Relaxed structures from a DFT study of gaseous TaOCl2; name: dichlorooxotantalum

They can include metastable forms and fragments. An ion may have rearranged or come apart. Learned potentials proposed many of the starting structures.

The neutral form of TaOCl2 (2 Cl, 1 O and 1 Ta atoms, doublet), relaxed in ωB97X-D3(BJ):
4
pbc="F F F"
Ta -0.011 -0.004 -0.05
O -0.441 -0.067 -1.695
Cl 1.683 1.468 0.436
Cl -1.231 -1.396 1.309

The cation of TaOCl2 (2 Cl, 1 O and 1 Ta atoms, charge +1, singlet), relaxed in ωB97X-D3(BJ):
4
pbc="F F F"
Ta 0.418 -0.391 -0.016
O -0.078 -0.392 -1.613
Cl 1.03 1.689 0.44
Cl -1.37 -0.906 1.189

The anion of TaOCl2 (2 Cl, 1 O and 1 Ta atoms, charge -1, singlet), relaxed in ωB97X-D3(BJ):
4
pbc="F F F"
Ta -0.002 -0.002 -0.013
O -0.311 -0.175 -1.698
Cl 1.658 1.606 0.426
Cl -1.345 -1.429 1.286
